Relaxed structures: Pnma NdGaO3(100) on I-42d CuGaS2(110)

2 cells of NdGaO3(100) on 2 of CuGaS2(110), with [010] along [1-10]; the film is strained by −2.7% and −3.5% in the plane and +2.7% along its normal. The learned potential PET-MAD placed the film on the substrate, for up to three pairs of terminations. DFT then relaxed up to 6 Å on each side of the interface, with the rest of the substrate held and the rest of the film rigid, and the same atoms of each slab alone.

The interface (24 Cu, 52 Ga, 28 Nd, 84 O and 48 S atoms), relaxed in r2SCAN+rVV10:
236
Lattice="4.3727 6.0972 0 -8.5019 6.0972 0 0 0 56" pbc="T T F"
S -3.189 2.337 7.05
S -5.254 8.434 7.05
S -7.486 5.406 7.374
S -1.048 5.406 7.374
Cu -1.369 3.237 7.903
Ga -5.573 6.471 7.895
Ga 0.864 6.471 7.895
Cu -3.434 9.334 7.903
Cu -6.149 8.968 9.071
Cu 0.289 8.968 9.071
S -4.242 5.25 9.249
S 2.195 5.25 9.249
Ga -2.126 6.092 9.247
Ga 4.312 6.092 9.247
S 0.088 2.283 9.282
S -1.976 8.38 9.282
S -3.174 2.287 11.116
Ga -1.013 3.061 11.126
S -7.455 5.346 11.133
S -1.018 5.346 11.133
Cu -5.294 6.093 11.111
Cu 1.143 6.093 11.111
S -5.239 8.384 11.116
Ga -3.078 9.158 11.126
Cu 0 0 13.002
S 0.029 2.285 13.004
Ga -4.251 3.049 13.002
Ga 2.186 3.049 13.002
S -4.22 5.337 13
S 2.218 5.337 13
Cu -2.065 6.097 13.002
S -2.035 8.382 13.004
S -3.187 2.288 14.88
Cu -1.032 3.049 14.878
S -1.003 5.334 14.876
Ga -5.283 6.097 14.878
Ga 1.154 6.097 14.878
S -5.252 8.385 14.88
Cu -3.097 9.146 14.878
S -3.067 11.431 14.876
Ga 0 0 16.754
S 0.031 2.288 16.752
Cu -4.251 3.049 16.754
Cu 2.186 3.049 16.754
S -4.221 5.334 16.755
S 2.216 5.334 16.755
Ga -2.065 6.097 16.754
S -2.033 8.385 16.752
Ga -1.032 3.049 18.629
S -7.438 5.337 18.631
S -1.001 5.337 18.631
Cu -5.283 6.097 18.629
Cu 1.154 6.097 18.629
S -5.254 8.382 18.628
S 1.183 8.382 18.628
Ga -3.097 9.146 18.629
Cu 0 0 20.505
S 0.029 2.285 20.507
Ga -4.251 3.049 20.505
Ga 2.186 3.049 20.505
S -4.22 5.337 20.503
S 2.218 5.337 20.503
Cu -2.065 6.097 20.505
S -2.035 8.382 20.507
S -3.187 2.288 22.383
Cu -1.032 3.049 22.381
S -1.003 5.334 22.379
Ga -5.283 6.097 22.381
Ga 1.154 6.097 22.381
S -5.252 8.385 22.383
Cu -3.097 9.146 22.381
S -3.067 11.431 22.379
S 0.048 2.295 24.244
S -2.022 8.38 24.236
Cu 2.195 3.073 24.259
S -4.223 5.322 24.257
S 2.203 5.352 24.275
Ga -2.067 6.088 24.265
Ga 4.367 6.099 24.261
Cu 0.129 9.14 24.265
S -3.168 2.277 26.141
Ga -1.017 3.058 26.11
Cu -5.284 6.051 26.141
S -5.231 8.336 26.102
Ga -3.089 9.16 26.09
S -7.454 5.345 26.15
S -1.037 5.349 26.174
Cu 1.131 6.077 26.185
Ga -4.095 3.285 27.947
S -1.914 8.413 27.93
Ga -6.353 9.052 27.934
S -0.049 2.303 28.022
S 2.199 5.232 28.01
Cu -2.213 6.14 28.042
Cu 4.288 6.107 28.03
S -4.375 5.481 28.129
O -3.325 2.608 29.561
O -5.574 8.42 29.554
O -1.233 5.285 29.713
O -7.468 5.551 29.713
Nd 0.799 6.324 30.194
Nd -3.385 9.384 30.204
O -1.049 7.701 30.85
Ga -0.232 0.211 30.889
O 0.477 1.978 30.908
Ga 1.899 3.215 30.934
Ga -4.498 3.289 30.939
O 3.27 4.56 30.949
Ga -2.357 6.246 30.885
Nd -5.657 6.354 30.947
Nd -1.392 3.322 30.968
O -3.77 5.007 31.045
O 0.753 4.502 31.795
O 2.541 6.985 31.76
O -3.502 7.551 31.78
O -1.717 10.048 31.814
O -3.557 2.84 32.501
O -1.66 5.537 32.525
O -7.821 5.937 32.527
O -5.927 8.525 32.501
Nd 2.915 4.849 33.305
Nd -1.359 7.894 33.289
O -1.034 3.05 33.42
O -5.281 6.093 33.443
Ga -0.24 4.805 33.579
Ga -4.49 7.84 33.569
Ga 1.939 7.83 33.572
Ga -2.32 10.892 33.578
O 0.55 6.536 33.749
O -3.707 9.578 33.746
Nd 0.845 1.707 33.924
Nd -3.404 4.753 33.903
O 1.157 4.129 34.763
O 3.016 6.743 34.773
O -3.092 7.177 34.761
O -1.242 9.782 34.774
O -3.174 2.607 35.229
O -1.285 5.187 35.232
O -7.424 5.655 35.229
O -5.536 8.235 35.232
Nd 0.915 6.267 36.158
Nd -3.336 9.316 36.158
O 0.579 1.915 36.33
O -3.672 4.963 36.33
Ga -0.282 0.203 36.43
Ga -4.533 3.252 36.43
Ga 1.905 3.252 36.43
Ga -2.346 6.301 36.43
O 3.23 4.59 36.53
O -1.021 7.639 36.53
Nd -1.36 3.284 36.699
Nd -5.611 6.332 36.699
O 0.84 4.363 37.624
O 2.728 6.948 37.623
O -3.411 7.411 37.624
O -1.523 9.996 37.623
O -3.471 2.84 38.059
O -1.583 5.423 38.059
O -7.722 5.888 38.059
O -5.834 8.472 38.059
Nd 2.952 4.809 38.986
Nd -1.299 7.857 38.986
O -1.081 3.066 39.154
O -5.332 6.114 39.154
Ga -2.408 1.727 39.252
Ga -6.658 4.776 39.252
Ga -0.221 4.776 39.254
Ga -4.471 7.825 39.254
O 0.639 6.487 39.355
O -3.612 9.536 39.355
Nd 0.855 1.694 39.526
Nd -3.396 4.743 39.526
O 1.141 4.129 40.452
O 3.024 6.712 40.453
O -3.11 7.178 40.452
O -1.227 9.76 40.453
O -3.174 2.607 40.88
O -1.285 5.187 40.883
O -7.424 5.655 40.88
O -5.536 8.235 40.883
Nd 0.915 6.267 41.809
Nd -3.336 9.316 41.809
O 0.579 1.915 41.982
O -3.672 4.963 41.982
Ga -0.282 0.203 42.081
Ga -4.533 3.252 42.081
Ga 1.905 3.252 42.081
Ga -2.346 6.301 42.081
O 3.23 4.59 42.181
O -1.021 7.639 42.181
Nd -1.36 3.284 42.351
Nd -5.611 6.332 42.351
O 0.84 4.363 43.275
O 2.728 6.948 43.274
O -3.411 7.411 43.275
O -1.523 9.996 43.274
O -3.47 2.796 43.723
O -1.587 5.442 43.733
O -7.721 5.844 43.723
O -5.838 8.491 43.733
Nd 2.958 4.802 44.642
Nd -1.293 7.851 44.642
O -1.036 3.053 44.843
O -5.287 6.102 44.843
Ga -2.395 1.722 44.966
Ga -6.646 4.77 44.966
Ga -0.212 4.769 44.964
Ga -4.463 7.818 44.964
O 0.634 6.474 45.055
O -3.617 9.522 45.055
Nd 0.921 1.646 45.24
Nd -3.33 4.695 45.24
O 1.178 4.03 46.089
O 3.119 6.738 46.09
O -3.073 7.079 46.089
O -1.132 9.786 46.09
O -3.126 2.59 46.66
O -1.267 5.181 46.664
O -7.377 5.639 46.66
O -5.518 8.23 46.664
Nd 0.925 6.261 47.62
Nd -3.325 9.309 47.62
Ga 1.829 3.36 47.748
Ga 3.963 6.339 47.75
Ga -2.422 6.409 47.748
Ga -0.288 9.388 47.75
O -0.951 7.609 48.004
O -5.202 10.658 48.004
O 0.794 1.74 48.08
O -3.457 4.789 48.08
Nd -1.371 3.29 48.334
Nd -5.622 6.339 48.334
O 0.605 4.301 48.838
O 2.678 7.198 48.842
O -3.646 7.35 48.838
O -1.573 10.247 48.842

The strained slab of Pnma NdGaO3(100) alone (28 Ga, 28 Nd and 84 O atoms), relaxed in r2SCAN+rVV10:
140
Lattice="4.3727 6.0972 0 -8.5019 6.0972 0 0 0 33.6" pbc="T T F"
O -3.123 2.372 7.324
O -1.067 5.239 7.325
O -7.373 5.42 7.324
O -5.319 8.287 7.325
Nd 0.876 6.291 7.836
Nd -3.375 9.34 7.836
O 0.427 1.996 8.079
O 3.013 4.759 8.088
O -3.824 5.045 8.079
O -1.237 7.808 8.088
Ga -0.175 0.205 8.346
Ga 1.931 3.141 8.348
Ga -4.426 3.254 8.346
Ga -2.32 6.19 8.348
Nd -1.399 3.306 8.558
Nd -5.65 6.355 8.558
O 0.805 4.412 9.43
O 2.631 6.961 9.431
O -3.446 7.461 9.43
O -1.62 10.01 9.431
O -3.575 2.889 10.022
O -1.699 5.501 10.023
O -7.826 5.938 10.022
O -5.95 8.55 10.023
Nd 2.852 4.878 10.78
Nd -1.399 7.926 10.78
O -1.045 3.05 11.019
O -5.296 6.098 11.019
Ga -0.252 4.801 11.12
Ga -4.503 7.85 11.12
Ga 1.921 7.839 11.119
Ga -2.33 10.888 11.119
O 0.507 6.555 11.232
O -3.744 9.603 11.232
Nd 0.834 1.708 11.486
Nd -3.417 4.757 11.486
O 1.155 4.153 12.318
O 2.983 6.725 12.328
O -3.095 7.202 12.318
O -1.268 9.774 12.328
O -3.189 2.612 12.775
O -1.3 5.192 12.777
O -7.44 5.661 12.775
O -5.551 8.24 12.777
Nd 0.9 6.272 13.704
Nd -3.351 9.321 13.704
O 0.564 1.92 13.876
O -3.687 4.968 13.876
Ga 1.89 3.257 13.976
Ga -2.361 6.306 13.976
Ga 4.076 6.306 13.975
Ga -0.175 9.354 13.975
O 3.215 4.595 14.075
O -1.036 7.644 14.075
Nd -1.375 3.289 14.245
Nd -5.626 6.338 14.245
O 0.825 4.368 15.169
O 2.713 6.953 15.169
O -3.426 7.416 15.169
O -1.538 10.002 15.169
O -3.486 2.845 15.604
O -1.598 5.428 15.605
O -7.737 5.894 15.604
O -5.849 8.477 15.605
Nd 2.937 4.814 16.532
Nd -1.314 7.862 16.532
O -1.097 3.071 16.699
O -5.348 6.119 16.699
Ga -0.236 4.782 16.799
Ga -4.487 7.83 16.799
Ga 1.95 7.83 16.798
Ga -2.301 10.878 16.798
O 0.624 6.492 16.9
O -3.627 9.541 16.9
Nd 0.84 1.699 17.071
Nd -3.411 4.748 17.071
O 1.126 4.134 17.998
O 3.009 6.717 17.999
O -3.125 7.183 17.998
O -1.242 9.765 17.999
O -3.189 2.612 18.426
O -1.3 5.192 18.428
O -7.44 5.661 18.426
O -5.551 8.24 18.428
Nd 0.9 6.272 19.355
Nd -3.351 9.321 19.355
O 0.564 1.92 19.527
O -3.687 4.968 19.527
Ga 1.89 3.257 19.627
Ga -2.361 6.306 19.627
Ga 4.076 6.306 19.626
Ga -0.175 9.354 19.626
O 3.215 4.595 19.726
O -1.036 7.644 19.726
Nd -1.375 3.289 19.896
Nd -5.626 6.338 19.896
O 0.825 4.368 20.82
O 2.713 6.953 20.82
O -3.426 7.416 20.82
O -1.538 10.002 20.82
O -3.485 2.801 21.269
O -1.602 5.448 21.279
O -7.736 5.849 21.269
O -5.853 8.496 21.279
Nd 2.943 4.807 22.187
Nd -1.308 7.856 22.187
O -1.051 3.058 22.389
O -5.302 6.107 22.389
Ga -0.228 4.774 22.509
Ga -4.479 7.823 22.509
Ga 1.963 7.824 22.512
Ga -2.288 10.873 22.512
O 0.619 6.479 22.601
O -3.632 9.527 22.601
Nd 0.906 1.651 22.786
Nd -3.345 4.7 22.786
O 1.163 4.035 23.634
O 3.104 6.743 23.636
O -3.088 7.084 23.634
O -1.147 9.791 23.636
O -3.141 2.595 24.206
O -1.282 5.186 24.209
O -7.392 5.644 24.206
O -5.533 8.235 24.209
Nd 0.91 6.266 25.166
Nd -3.341 9.315 25.166
Ga 1.814 3.365 25.293
Ga 3.948 6.345 25.295
Ga -2.437 6.414 25.293
Ga -0.303 9.393 25.295
O 0.779 1.745 25.626
O -3.472 4.794 25.626
O -0.966 7.614 25.55
O -5.217 10.663 25.55
Nd -1.386 3.296 25.88
Nd -5.637 6.344 25.88
O 0.59 4.306 26.384
O 2.663 7.203 26.387
O -3.661 7.355 26.384
O -1.588 10.252 26.387

The interface (24 Cu, 52 Ga, 28 Nd, 84 O and 48 S atoms), relaxed in r2SCAN+rVV10:
236
Lattice="4.3727 6.0972 0 -8.5019 6.0972 0 0 0 56" pbc="T T F"
S -3.189 2.337 6.899
S -5.254 8.434 6.899
S -7.486 5.406 7.224
S -1.048 5.406 7.224
Ga -5.573 6.471 7.744
Ga 0.864 6.471 7.744
Cu -1.369 3.237 7.753
Cu -3.434 9.334 7.753
Cu -6.149 8.968 8.921
Cu 0.289 8.968 8.921
S 0.088 2.283 9.132
S -4.242 5.25 9.099
S 2.195 5.25 9.099
Ga -2.126 6.092 9.096
Ga 4.312 6.092 9.096
S -1.976 8.38 9.132
S -3.174 2.287 10.965
Ga -1.013 3.061 10.975
S -7.455 5.346 10.983
S -1.018 5.346 10.983
Cu -5.294 6.093 10.961
Cu 1.143 6.093 10.961
S -5.239 8.384 10.965
Ga -3.078 9.158 10.975
S -4.22 5.337 12.85
S 2.218 5.337 12.85
Cu 0 0 12.851
S 0.029 2.285 12.853
Ga -4.251 3.049 12.851
Ga 2.186 3.049 12.851
Cu -2.065 6.097 12.851
S -2.035 8.382 12.853
S -3.187 2.288 14.729
Cu -1.032 3.049 14.727
S -1.003 5.334 14.725
Ga -5.283 6.097 14.727
Ga 1.154 6.097 14.727
S -5.252 8.385 14.729
Cu -3.097 9.146 14.727
S -3.067 11.431 14.725
Ga 0 0 16.603
S 0.031 2.288 16.601
Cu -4.251 3.049 16.603
Cu 2.186 3.049 16.603
S -4.221 5.334 16.605
S 2.216 5.334 16.605
Ga -2.065 6.097 16.603
S -2.033 8.385 16.601
Ga -1.032 3.049 18.479
S -7.438 5.337 18.48
S -1.001 5.337 18.48
Cu -5.283 6.097 18.479
Cu 1.154 6.097 18.479
S -5.254 8.382 18.477
S 1.183 8.382 18.477
Ga -3.097 9.146 18.479
Cu 0 0 20.354
S 0.029 2.285 20.356
Ga -4.251 3.049 20.354
Ga 2.186 3.049 20.354
S -4.22 5.337 20.353
S 2.218 5.337 20.353
Cu -2.065 6.097 20.354
S -2.035 8.382 20.356
S -3.187 2.288 22.232
Cu -1.032 3.049 22.23
S -1.003 5.334 22.229
Ga -5.283 6.097 22.23
Ga 1.154 6.097 22.23
S -5.252 8.385 22.232
Cu -3.097 9.146 22.23
S -3.067 11.431 22.229
Cu 2.076 3.126 24.019
S -1.943 8.345 24.005
Ga -0.004 0.032 24.096
S -4.184 5.275 24.097
S 2.191 5.395 24.134
Ga -2.043 6.061 24.132
S -0.044 2.313 24.154
Cu 0.224 9.064 24.258
S -5.261 8.341 25.767
Ga -3.146 9.104 25.76
S -7.347 5.288 25.912
S -0.985 5.344 26.037
Cu -5.193 6.083 25.976
Cu 1.138 6.197 26.038
Ga -1.021 3.065 26.125
S -3.223 2.395 26.317
Cu 4.116 6.183 27.382
S -2.06 8.248 27.551
Ga -6.173 9.069 27.699
S 2.201 5.195 27.78
S 0.169 2.227 27.892
Ga -4.666 3.559 27.877
S -4.286 5.74 28.063
Cu -2.041 5.742 28.072
O -5.257 8.483 29.212
O -0.963 4.871 29.543
O -0.881 9.654 29.766
O 2.953 6.972 30.001
Nd -3.121 8.744 30.161
Nd 1.008 5.835 30.335
O -7.196 7.074 30.673
Ga -6.21 8.661 30.846
Ga 4.155 5.882 30.87
O -1.386 7.356 30.94
Nd -0.905 2.762 30.972
O 2.699 4.428 30.979
Ga -2 5.544 30.976
Nd -5.362 5.629 31.028
O -2.919 3.907 31.079
Ga 0.032 8.794 31.115
O -3.114 10.651 31.451
O -4.769 8.041 31.888
O 1.047 7.528 32.064
O -0.577 5.105 32.172
O 1.14 2.979 32.464
O -3.173 6.048 32.508
O 3.682 6.421 32.632
O -0.714 9.623 32.606
Nd -5.171 10.181 33.298
O -5.736 5.937 33.445
O -1.341 2.813 33.516
Nd -1.002 7.147 33.453
Ga -4.251 7.201 33.639
Ga 0.074 4.156 33.684
Ga 2.212 7.165 33.655
O -2.884 8.565 33.804
Ga -2.018 10.271 33.783
O 1.494 5.409 33.905
Nd -3.193 4.164 33.965
Nd -7.56 7.297 34.029
O -5.323 8.318 34.841
O -1.06 5.261 34.9
O 0.808 7.865 34.874
O -3.448 10.922 34.856
O 0.724 3.303 35.33
O -3.527 6.352 35.33
O 3.259 6.784 35.328
O -0.992 9.833 35.328
Nd 1.042 5.734 36.257
Nd -3.209 8.783 36.257
O -2.973 4.019 36.429
O -7.224 7.068 36.429
Ga -2.131 5.704 36.529
Ga -6.382 8.752 36.529
Ga 0.055 8.752 36.528
Ga -4.196 11.801 36.528
O 2.962 4.34 36.628
O -1.289 7.388 36.628
Nd -1.054 2.622 36.798
Nd -5.305 5.671 36.798
O -0.738 5.051 37.722
O 1.105 7.669 37.722
O -4.989 8.1 37.722
O -3.146 10.718 37.722
O 1.044 3.097 38.158
O -3.207 6.146 38.158
O 3.575 6.577 38.157
O -0.676 9.626 38.157
Nd -0.993 7.195 39.085
Nd -5.244 10.244 39.085
O -1.35 2.816 39.252
O -5.601 5.864 39.252
Ga -0.006 4.18 39.352
Ga -4.257 7.229 39.352
Ga 2.18 7.228 39.351
Ga -2.07 10.276 39.351
O 1.339 5.543 39.453
O -2.912 8.591 39.453
Nd -3.27 4.21 39.624
Nd -7.521 7.259 39.624
O -1.056 5.262 40.551
O 0.787 7.873 40.552
O -5.306 8.31 40.551
O -3.464 10.922 40.552
O 0.724 3.303 40.981
O -3.527 6.352 40.981
O 3.259 6.784 40.979
O -0.992 9.833 40.979
Nd 1.042 5.734 41.908
Nd -3.209 8.783 41.908
O -2.973 4.019 42.08
O -7.224 7.068 42.08
Ga -2.131 5.704 42.18
Ga -6.382 8.752 42.18
Ga 0.055 8.752 42.179
Ga -4.196 11.801 42.179
O 2.962 4.34 42.279
O -1.289 7.388 42.279
Nd -1.054 2.622 42.449
Nd -5.305 5.671 42.449
O -0.738 5.051 43.373
O 1.105 7.669 43.373
O -4.989 8.1 43.373
O -3.146 10.718 43.373
O 1.052 3.114 43.73
O -3.199 6.163 43.73
O 3.541 6.543 43.82
O -0.71 9.592 43.82
Nd -1.028 7.17 44.858
Nd -5.279 10.218 44.858
O -1.309 2.824 44.988
Ga 0.018 4.216 45.004
O -5.56 5.873 44.988
Ga 2.175 7.225 45.007
Ga -4.232 7.264 45.004
Ga -2.076 10.274 45.007
O 1.328 5.569 45.116
O -2.923 8.617 45.116
Nd -3.261 4.225 45.23
Nd -7.512 7.273 45.23
O 0.863 7.997 46.163
O -3.388 11.046 46.163
O 1.007 3.287 46.326
O -3.244 6.335 46.326
O -0.991 5.081 46.491
O -5.242 8.13 46.491
O 3.263 6.717 46.739
O -0.988 9.766 46.739
Nd 1.095 5.77 47.795
Ga 0.21 8.67 47.846
Nd -3.156 8.819 47.795
Ga -4.04 11.719 47.846
Nd -1.093 2.769 47.913
Ga 1.936 2.874 47.901
Nd -5.344 5.818 47.913
Ga -2.315 5.922 47.901
O -3.09 4.205 48.031
O -7.341 7.253 48.031
O -1.097 7.319 48.065
O -5.348 10.368 48.065
O 1.479 7.751 48.892
O -2.772 10.8 48.892
O 0.63 3.788 48.968
O -3.62 6.836 48.968

The strained slab of Pnma NdGaO3(100) alone (28 Ga, 28 Nd and 84 O atoms), relaxed in r2SCAN+rVV10:
140
Lattice="4.3727 6.0972 0 -8.5019 6.0972 0 0 0 33.6" pbc="T T F"
O -0.563 4.502 7.284
O -4.814 7.55 7.284
O 2.924 6.686 7.369
O -1.327 9.735 7.369
O -3.069 4.004 8.194
O -7.32 7.052 8.194
O -1.186 7.188 8.223
O -5.437 10.236 8.223
Ga -1.883 5.43 8.294
Nd 1.131 5.525 8.343
Ga -6.134 8.479 8.294
Nd -3.12 8.574 8.342
Ga -0.055 8.803 8.358
Ga -4.306 11.851 8.358
Nd -1.073 2.54 8.476
Nd -5.324 5.588 8.476
O 1.118 7.651 9.442
O -3.133 10.699 9.441
O 0.994 3.191 9.731
O -3.257 6.239 9.731
O -0.911 5.105 9.859
O -5.162 8.154 9.859
O 3.593 6.458 10.06
O -0.658 9.507 10.06
Nd -0.94 7.17 10.928
Nd -5.191 10.219 10.928
O -1.371 2.812 11.041
O -5.622 5.861 11.041
Ga 0.003 4.13 11.181
O 1.398 5.471 11.203
Ga -4.248 7.179 11.181
Ga 2.222 7.206 11.169
O -2.853 8.52 11.203
Ga -2.029 10.255 11.169
Nd -3.21 4.233 11.371
Nd -7.462 7.282 11.371
O 0.836 7.86 12.342
O -3.415 10.909 12.342
O -1.003 5.269 12.433
O -5.254 8.318 12.433
O 0.76 3.291 12.778
O -3.491 6.34 12.778
O 3.295 6.772 12.775
O -0.956 9.821 12.775
Nd 1.078 5.722 13.704
Nd -3.173 8.771 13.704
O -2.937 4.007 13.877
O -7.188 7.056 13.877
Ga -2.095 5.692 13.976
Ga -6.346 8.741 13.976
Ga 0.091 8.741 13.976
Ga -4.16 11.789 13.976
O 2.998 4.328 14.076
O -1.253 7.376 14.076
Nd -1.018 2.61 14.245
Nd -5.269 5.659 14.245
O -0.702 5.039 15.17
O 1.141 7.657 15.169
O -4.952 8.088 15.17
O -3.11 10.706 15.169
O 1.08 3.085 15.605
O -3.171 6.134 15.605
O 3.611 6.565 15.605
O -0.64 9.614 15.605
Nd -0.957 7.183 16.532
Nd -5.208 10.232 16.532
O -1.314 2.804 16.7
O -5.565 5.852 16.7
Ga 0.03 4.168 16.8
Ga -4.221 7.216 16.8
Ga 2.217 7.216 16.798
Ga -2.034 10.264 16.798
O 1.375 5.531 16.901
O -2.876 8.579 16.901
Nd -3.234 4.198 17.072
Nd -7.485 7.247 17.072
O -1.019 5.25 17.998
O 0.823 7.861 17.999
O -5.27 8.298 17.998
O -3.428 10.91 17.999
O 0.76 3.291 18.429
O -3.491 6.34 18.429
O 3.295 6.772 18.427
O -0.956 9.821 18.427
Nd 1.078 5.722 19.356
Nd -3.173 8.771 19.356
O -2.937 4.007 19.528
O -7.188 7.056 19.528
Ga -2.095 5.692 19.627
Ga -6.346 8.741 19.627
Ga 0.091 8.741 19.627
Ga -4.16 11.789 19.627
O 2.998 4.328 19.727
O -1.253 7.376 19.727
Nd -1.018 2.61 19.897
Nd -5.269 5.659 19.897
O -0.702 5.039 20.821
O 1.141 7.657 20.82
O -4.952 8.088 20.821
O -3.11 10.706 20.82
O 1.088 3.102 21.177
O -3.163 6.151 21.177
O 3.578 6.531 21.267
O -0.673 9.58 21.267
Nd -0.992 7.158 22.305
Nd -5.243 10.206 22.305
O -1.273 2.812 22.435
O -5.524 5.861 22.435
Ga 0.055 4.204 22.451
Ga 2.211 7.213 22.454
Ga -4.196 7.253 22.451
Ga -2.04 10.261 22.454
O 1.364 5.557 22.563
O -2.887 8.605 22.563
Nd -3.225 4.213 22.677
Nd -7.476 7.261 22.677
O 0.899 7.985 23.61
O -3.352 11.034 23.61
O 1.044 3.275 23.774
O -3.208 6.324 23.774
O -0.955 5.069 23.938
O -5.206 8.117 23.938
O 3.299 6.705 24.186
O -0.952 9.754 24.186
Nd 1.131 5.758 25.242
Nd -3.12 8.807 25.242
Ga 1.972 2.862 25.348
Ga -2.279 5.91 25.348
Ga 0.247 8.658 25.293
Ga -4.004 11.707 25.293
Nd -1.057 2.757 25.361
Nd -5.308 5.806 25.361
O -3.054 4.193 25.478
O -7.305 7.241 25.478
O -1.061 7.307 25.512
O -5.312 10.356 25.512
O 1.515 7.739 26.339
O -2.736 10.788 26.339
O 0.667 3.776 26.415
O -3.584 6.824 26.415
